Relaxed structures: Fm-3m NaBr(110) on P-4m2 InGaAs2(100) [zincblende (110)]

1 cell of NaBr(110) on 1 of InGaAs2(100), with [1-10] along [010]; the film is strained by +0.7% and −0.9% in the plane and +0.4% along its normal. The learned potential PET-MAD placed the film on the substrate, for up to three pairs of terminations. DFT then relaxed up to 6 Å on each side of the interface, with the rest of the substrate held and the rest of the film rigid, and the same atoms of each slab alone.

The interface (12 As, 9 Br, 6 Ga, 6 In and 9 Na atoms), relaxed in r2SCAN+rVV10:
42
Lattice="4.1287 0 0 0 5.929 0 0 0 56" pbc="T T F"
As 4.125 1.472 6.949
Ga 2.061 2.571 7.718
In 0.001 0.029 9.184
As 2.063 4.346 9.379
As 0.002 1.565 11.355
Ga 2.066 2.944 11.42
In 0 0 13.456
As 2.064 4.327 13.456
As 0 1.602 15.52
Ga 2.064 2.965 15.52
In 0 0 17.584
As 2.064 4.327 17.584
As 0 1.602 19.649
Ga 2.064 2.965 19.649
In 0 0 21.713
As 2.064 4.327 21.713
As 0 1.602 23.777
Ga 2.064 2.965 23.777
In 4.128 0 25.836
As 2.063 4.326 25.839
As 0.001 1.636 27.896
Ga 2.065 3.004 27.933
In 0.001 5.711 29.684
As 2.065 4.17 30.069
Br 0.004 0.824 32.332
Na 0.003 3.687 32.342
Na 2.069 0.766 34.375
Br 2.068 3.74 34.418
Br 0.005 0.78 36.48
Na 0.004 3.746 36.488
Na 2.069 0.782 38.575
Br 2.069 3.746 38.575
Br 0.005 0.782 40.665
Na 0.005 3.746 40.665
Na 2.069 0.782 42.755
Br 2.069 3.746 42.755
Na 0.002 3.745 44.813
Br 0.006 0.78 44.864
Br 2.068 3.745 46.904
Na 2.077 0.783 47.029
Na 0 3.747 48.846
Br 0.012 0.78 49.069

The strained slab of Fm-3m NaBr(110) alone (9 Br and 9 Na atoms), relaxed in r2SCAN+rVV10:
18
Lattice="4.1287 0 0 0 5.929 0 0 0 30.24" pbc="T T F"
Br 0.01 0.783 6.718
Na 0.002 3.749 6.937
Na 2.074 0.784 8.755
Br 2.069 3.748 8.881
Br 0.007 0.784 10.923
Na 0.006 3.749 10.968
Na 2.071 0.786 13.029
Br 2.071 3.751 13.029
Br 0.007 0.786 15.119
Na 0.007 3.751 15.119
Na 2.071 0.786 17.209
Br 2.071 3.751 17.209
Br 0.008 0.785 19.318
Na 0.004 3.75 19.267
Br 2.07 3.749 21.358
Na 2.079 0.787 21.483
Na 0.002 3.751 23.3
Br 0.013 0.784 23.523

The interface (12 As, 9 Br, 6 Ga, 6 In and 9 Na atoms), relaxed in r2SCAN+rVV10:
42
Lattice="4.1287 0 0 0 5.929 0 0 0 56" pbc="T T F"
As 2.058 4.101 7.07
In 4.123 5.509 7.708
As 0 1.605 9.317
Ga 2.066 2.978 9.27
As 2.065 4.307 11.386
In 0.001 5.923 11.409
As 0 1.602 13.458
Ga 2.064 2.965 13.458
In 0 0 15.522
As 2.064 4.327 15.522
As 0 1.602 17.587
Ga 2.064 2.965 17.587
In 0 0 19.651
As 2.064 4.327 19.651
As 0 1.602 21.715
Ga 2.064 2.965 21.715
In 0 0 23.779
As 2.064 4.327 23.779
Ga 2.061 2.948 25.815
As 4.125 1.581 25.872
As 2.058 4.369 27.842
In 4.122 0.032 28.002
Ga 2.053 2.769 29.661
As 4.117 1.493 30.163
Br 2.051 4.041 32.083
Na 2.044 0.968 32.329
Na 4.111 3.953 34.182
Br 4.109 0.997 34.357
Br 2.044 3.964 36.336
Na 2.043 1 36.394
Br 4.107 1 38.457
Na 4.107 3.964 38.457
Na 2.043 1 40.547
Br 2.043 3.964 40.547
Br 4.107 1 42.638
Na 4.107 3.964 42.638
Na 2.04 0.999 44.696
Br 2.044 3.963 44.747
Br 4.106 0.998 46.786
Na 4.115 3.965 46.912
Na 2.038 1 48.728
Br 2.05 3.962 48.951
